Relaxed crystal structures

AcFeSi (P4/nmm), relaxed in r2SCAN+rVV10:
{"group": "P4/nmm", "origin": 2, "cell": {"a": 4.241, "c": 7.415}, "sites": [["Ac", "2c", 0.25, 0.25, 0.317], ["Fe", "2a", 0.75, 0.25, 0], ["Si", "2c", 0.25, 0.25, 0.8411]]}

Fe2As (P4/nmm), relaxed in r2SCAN+rVV10:
{"group": "P4/nmm", "origin": 2, "cell": {"a": 3.807, "c": 5.706}, "sites": [["Fe", "2c", 0.25, 0.25, 0.281], ["Fe", "2a", 0.75, 0.25, 0], ["As", "2c", 0.25, 0.25, 0.7177]]}

BaFeSi (P21/m), relaxed in r2SCAN:
{"group": "P2_1/m", "cell": {"a": 3.99, "b": 3.998, "c": 10.412, "beta": 90.32}, "sites": [["Ba", "2e", 0.232, 0.25, 0.29], ["Fe", "2e", 0.7767, 0.25, 0.0022], ["Si", "2e", 0.2756, 0.25, 0.8761]]}
